Relaxed structures: P21/m Pt6Si5(001) on P-6m2 LiPd(0001)

2 cells of Pt6Si5(001) on 7 of LiPd(0001), with [110] along [5-4-10]; the film is strained by +3.8% and +2.4% in the plane and −2.0% along its normal. The learned potential PET-MAD placed the film on the substrate, for up to three pairs of terminations. DFT then relaxed up to 6 Å on each side of the interface, with the rest of the substrate held and the rest of the film rigid, and the same atoms of each slab alone.

The interface (21 Li, 21 Pd, 24 Pt and 20 Si atoms), relaxed in r2SCAN+rVV10:
86
Lattice="-1.3801 7.1713 0 -5.5204 -4.7808 0 0 0 38.4" pbc="T T F"
Li -4.14 -2.397 6.672
Li -5.52 -0.007 6.672
Li -2.76 -0.007 6.672
Li -4.14 2.384 6.672
Li -1.38 2.384 6.672
Li -2.76 4.774 6.672
Li -1.38 7.165 6.672
Pd -5.521 -3.193 8.578
Pd -4.141 -0.803 8.578
Pd -1.38 -0.803 8.578
Pd -5.521 1.588 8.578
Pd -2.76 1.588 8.578
Pd -4.14 3.978 8.578
Pd -1.38 3.978 8.578
Li -4.137 -2.391 10.635
Li -5.517 -0.001 10.635
Li -2.757 -0.001 10.635
Li -6.897 2.39 10.635
Li -4.137 2.39 10.635
Li -1.377 2.39 10.635
Li -2.757 4.78 10.635
Pd -1.373 -0.791 12.649
Pd -5.522 -3.189 12.662
Pd -4.133 -0.79 12.665
Pd -5.513 1.596 12.683
Pd -2.754 1.597 12.679
Pd -4.139 3.977 12.662
Pd -1.363 3.971 12.674
Li -2.721 4.795 14.6
Li -4.173 -2.402 14.653
Li -5.514 0.021 14.718
Li -2.753 0.007 14.716
Li -6.886 2.393 14.719
Li -1.375 2.325 14.79
Li -4.079 2.364 14.771
Pd -4.087 4.08 16.621
Pd -4.11 -0.768 16.731
Pd -1.353 -0.816 16.677
Pd -5.458 -3.188 16.867
Pd -5.508 1.636 16.939
Pd -1.338 3.978 16.868
Pd -2.742 1.628 17.124
Si -4.26 2.91 18.598
Si -1.388 5.519 18.647
Si -0.915 2.633 18.835
Si -3.572 0.089 18.893
Pt -4.011 -2.245 19.17
Pt -1.221 0.277 19.233
Pt -5.605 -0.31 20.319
Pt -2.881 2.123 20.342
Pt -2.891 4.951 20.544
Pt -5.651 2.507 20.566
Si -3.851 -2.374 21.529
Si -1.085 0.019 21.571
Si -4.562 1.212 22.19
Si -1.811 3.624 22.159
Pt -5.086 -0.985 23.125
Pt -2.323 1.42 23.129
Pt -4.816 -4.053 23.199
Pt -2.068 -1.672 23.195
Si -3.855 3.188 24.178
Si -1.095 5.578 24.178
Si -3.171 -0.4 24.985
Si -0.411 1.99 24.985
Pt -5.715 2.507 25.816
Pt -2.954 4.897 25.816
Pt -5.52 -0.485 25.903
Pt -2.76 1.906 25.903
Si -4.486 3.897 27.377
Si -1.726 6.288 27.377
Pt -5.714 -3.028 27.477
Pt -2.954 -0.638 27.477
Si -5.409 -0.607 28.266
Si -2.649 1.783 28.266
Pt -3.97 3.303 29.586
Pt -1.21 5.694 29.586
Si -4.994 -3.884 29.861
Si -2.233 -1.493 29.861
Pt -3.804 0.323 29.885
Pt -1.044 2.713 29.885
Pt -4.064 -2.171 31.331
Pt -1.304 0.22 31.331
Si -5.6 -0.392 31.771
Pt -5.202 1.938 31.753
Si -2.84 1.998 31.771
Pt -2.442 4.328 31.753

The strained slab of P21/m Pt6Si5(001) alone (24 Pt and 20 Si atoms), relaxed in r2SCAN+rVV10:
44
Lattice="-1.3801 7.1713 0 -5.5204 -4.7808 0 0 0 26.88" pbc="T T F"
Si -5.38 2.61 6.577
Si -1.31 5.499 7.141
Si -1.249 3.061 7.231
Pt -4.522 -2.42 7.435
Si -3.488 -0.297 7.513
Pt -1.253 0.328 7.675
Pt -3.335 2.115 7.708
Pt -5.493 -0.32 8.96
Pt -2.923 4.82 8.995
Pt -5.672 2.49 9.086
Si -3.878 -2.383 9.86
Si -1.093 -0.021 9.998
Si -1.785 3.577 10.624
Si -4.497 1.221 10.677
Pt -2.032 -1.718 11.639
Pt -5.026 -1.014 11.642
Pt -2.271 1.404 11.557
Pt -4.767 -4.087 11.679
Si -6.582 0.759 12.64
Si -3.821 3.15 12.64
Si -3.137 -0.439 13.447
Si -0.377 1.952 13.447
Pt -5.681 2.468 14.279
Pt -2.921 4.859 14.279
Pt -5.487 -0.523 14.365
Pt -2.726 1.867 14.365
Si -4.452 3.859 15.839
Si -1.692 6.249 15.839
Pt -5.68 -3.067 15.939
Pt -2.92 -0.676 15.939
Si -5.375 -0.646 16.729
Si -2.615 1.745 16.729
Pt -3.936 3.265 18.048
Pt -1.176 5.655 18.048
Si -4.96 -3.922 18.323
Si -2.2 -1.532 18.323
Pt -3.771 0.284 18.347
Pt -1.01 2.675 18.347
Pt -4.031 -2.209 19.793
Pt -1.27 0.182 19.793
Si -5.566 -0.431 20.234
Pt -5.168 1.899 20.215
Si -2.806 1.96 20.234
Pt -2.408 4.29 20.215

The interface (21 Li, 21 Pd, 24 Pt and 20 Si atoms), relaxed in r2SCAN+rVV10:
86
Lattice="-1.3801 7.1713 0 -5.5204 -4.7808 0 0 0 38.4" pbc="T T F"
Li -4.14 -2.397 6.503
Li -5.52 -0.007 6.503
Li -2.76 -0.007 6.503
Li -4.14 2.384 6.503
Li -1.38 2.384 6.503
Li -2.76 4.774 6.503
Li -1.38 7.165 6.503
Pd -5.521 -3.193 8.409
Pd -4.141 -0.803 8.409
Pd -1.38 -0.803 8.409
Pd -5.521 1.588 8.409
Pd -2.76 1.588 8.409
Pd -4.14 3.978 8.409
Pd -1.38 3.978 8.409
Li -4.137 -2.391 10.466
Li -5.517 -0.001 10.466
Li -2.757 -0.001 10.466
Li -6.897 2.39 10.466
Li -4.137 2.39 10.466
Li -1.377 2.39 10.466
Li -2.757 4.78 10.466
Pd -5.505 -3.191 12.49
Pd -4.136 -0.794 12.514
Pd -1.382 -0.784 12.5
Pd -5.523 1.594 12.494
Pd -2.771 1.587 12.493
Pd -4.145 3.993 12.497
Pd -1.373 3.99 12.496
Li -1.371 2.338 14.43
Li -4.161 2.407 14.536
Li -2.787 4.798 14.501
Li -4.162 -2.342 14.603
Li -5.472 0.033 14.569
Li -2.748 -0.047 14.639
Li -1.381 7.144 14.591
Pd -1.423 3.948 16.332
Pd -2.713 1.604 16.532
Pd -5.527 -3.119 16.588
Pd -4.144 3.952 16.559
Pd -5.552 1.601 16.666
Pd -1.351 -0.839 16.759
Pd -4.175 -0.727 16.995
Si -2.418 0.412 18.698
Si -5.089 -2.03 18.848
Pt -3.961 2.283 18.838
Pt -1.087 4.659 18.816
Pt -5.516 -4.388 18.971
Pt -2.686 -1.969 19
Si -5.522 1.319 20.338
Si -2.71 3.696 20.299
Pt -3.028 1.182 21.149
Si -3.22 -1.376 21.198
Pt -5.782 -1.205 21.172
Si -0.5 1.055 21.16
Pt -4.335 -2.901 22.737
Pt -1.567 -0.473 22.744
Pt -5.542 1.31 22.677
Pt -2.788 3.707 22.666
Si -5.969 -0.996 23.593
Si -3.209 1.394 23.593
Si -6.65 2.595 24.398
Si -3.89 4.986 24.398
Pt -5.127 0.796 25.348
Pt -2.367 3.186 25.348
Pt -4.791 -2.326 25.434
Pt -2.031 0.064 25.434
Si -4.637 3.042 26.38
Si -1.877 5.433 26.38
Si -3.942 -0.541 27.188
Si -1.182 1.85 27.188
Pt -4.365 -2.84 28.129
Pt -1.604 -0.45 28.129
Pt -5.606 1.392 28.052
Pt -2.845 3.782 28.052
Pt -4.154 -0.317 29.571
Pt -1.393 2.074 29.571
Si -3.896 2.191 29.638
Si -1.136 4.582 29.638
Si -4.384 -2.806 30.515
Si -1.624 -0.415 30.515
Pt -4.416 2.807 31.84
Pt -1.656 5.197 31.84
Pt -3.195 -1.391 31.933
Si -4.788 0.448 31.859
Pt -0.435 0.999 31.933
Si -2.027 2.839 31.859

The strained slab of P21/m Pt6Si5(001) alone (24 Pt and 20 Si atoms), relaxed in r2SCAN+rVV10:
44
Lattice="-1.3801 7.1713 0 -5.5204 -4.7808 0 0 0 26.88" pbc="T T F"
Pt -3.966 2.263 6.92
Pt -1.206 4.654 6.92
Pt -5.507 -4.324 7.004
Si -5.129 -1.972 6.969
Pt -2.747 -1.934 7.004
Si -2.369 0.418 6.969
Si -5.537 1.29 8.32
Si -2.777 3.68 8.32
Si -3.286 -1.309 9.206
Si -0.526 1.082 9.206
Pt -5.792 -1.205 9.269
Pt -3.032 1.185 9.269
Pt -5.566 1.321 10.69
Pt -2.806 3.711 10.69
Pt -4.309 -2.916 10.782
Pt -1.549 -0.526 10.782
Si -5.987 -0.983 11.643
Si -3.227 1.407 11.643
Si -5.288 -4.563 12.449
Si -2.528 -2.173 12.449
Pt -5.145 0.809 13.399
Pt -2.385 3.199 13.399
Pt -4.809 -2.314 13.485
Pt -2.049 0.077 13.485
Si -4.655 3.055 14.431
Si -1.895 5.446 14.431
Si -3.96 -0.528 15.238
Si -1.199 1.863 15.238
Pt -5.623 1.405 16.103
Pt -2.863 3.795 16.103
Pt -4.382 -2.827 16.18
Pt -1.622 -0.437 16.18
Pt -4.171 -0.304 17.622
Pt -1.411 2.087 17.622
Si -3.914 2.204 17.689
Si -1.154 4.595 17.689
Si -4.402 -2.793 18.566
Si -1.642 -0.403 18.566
Si -4.805 0.461 19.91
Pt -4.434 2.82 19.891
Si -2.045 2.852 19.91
Pt -1.674 5.21 19.891
Pt -3.213 -1.379 19.984
Pt -0.452 1.012 19.984

The interface (21 Li, 21 Pd, 24 Pt and 20 Si atoms), relaxed in r2SCAN+rVV10:
86
Lattice="-1.3801 7.1713 0 -5.5204 -4.7808 0 0 0 38.4" pbc="T T F"
Pd -5.52 -3.192 6.509
Pd -4.14 -0.801 6.509
Pd -1.38 -0.801 6.509
Pd -5.52 1.589 6.509
Pd -2.76 1.589 6.509
Pd -4.14 3.98 6.509
Pd -1.38 3.98 6.509
Li -4.142 -2.397 8.487
Li -5.523 -0.007 8.487
Li -2.762 -0.007 8.487
Li -4.143 2.383 8.487
Li -1.382 2.383 8.487
Li -2.762 4.774 8.487
Li -1.382 7.164 8.487
Pd -5.518 -3.185 10.573
Pd -4.138 -0.795 10.573
Pd -1.377 -0.795 10.573
Pd -5.518 1.596 10.573
Pd -2.757 1.596 10.573
Pd -4.138 3.986 10.573
Pd -1.377 3.986 10.573
Li -5.512 -4.762 12.622
Li -4.126 -2.41 12.618
Li -5.522 0.024 12.595
Li -2.748 0 12.587
Li -4.149 2.399 12.617
Li -1.357 2.378 12.603
Li -2.765 4.759 12.613
Pd -4.138 -0.806 14.601
Pd -1.351 -0.797 14.63
Pd -2.777 1.607 14.603
Pd -1.359 3.977 14.623
Pd -5.505 -3.165 14.702
Pd -5.533 1.603 14.694
Pd -4.119 3.987 14.73
Li -2.745 -0.016 16.463
Li -5.406 -0.081 16.707
Li -1.7 2.41 16.701
Li -2.438 4.847 16.747
Li -0.163 0.27 16.843
Li -3.943 -2.245 16.87
Li -4.359 2.322 16.866
Pt -5.945 -1.708 18.758
Pt -3.282 0.73 18.76
Si -1.708 -1.095 18.923
Pt -6.206 1.229 18.92
Pt -3.379 3.682 18.924
Si -4.398 -3.589 19.012
Si -4.828 -0.269 20.286
Si -2.043 2.131 20.258
Pt -5.132 -2.708 21.196
Pt -2.38 -0.293 21.175
Si -6.704 1.896 21.18
Si -3.954 4.312 21.171
Pt -2.136 2.204 22.646
Pt -4.898 -0.187 22.657
Pt -5.03 2.766 22.742
Pt -2.292 5.165 22.738
Si -5.311 -2.5 23.592
Si -2.551 -0.11 23.592
Si -5.992 1.091 24.398
Si -3.232 3.482 24.398
Pt -4.469 -0.708 25.347
Pt -1.709 1.682 25.347
Pt -5.513 3.341 25.433
Pt -2.753 5.731 25.433
Si -3.979 1.538 26.38
Si -1.219 3.929 26.38
Si -3.284 -2.045 27.187
Si -0.524 0.346 27.187
Pt -4.948 -0.112 28.051
Pt -2.187 2.278 28.051
Pt -5.087 2.827 28.128
Pt -2.327 5.218 28.128
Pt -3.496 -1.821 29.571
Si -5.998 -1.703 29.637
Pt -0.735 0.57 29.571
Si -3.238 0.688 29.637
Si -5.106 2.862 30.514
Si -2.346 5.252 30.514
Pt -3.758 1.303 31.84
Pt -0.998 3.694 31.84
Si -4.13 -1.056 31.859
Si -1.369 1.335 31.859
Pt -6.677 1.886 31.933
Pt -3.917 4.276 31.933
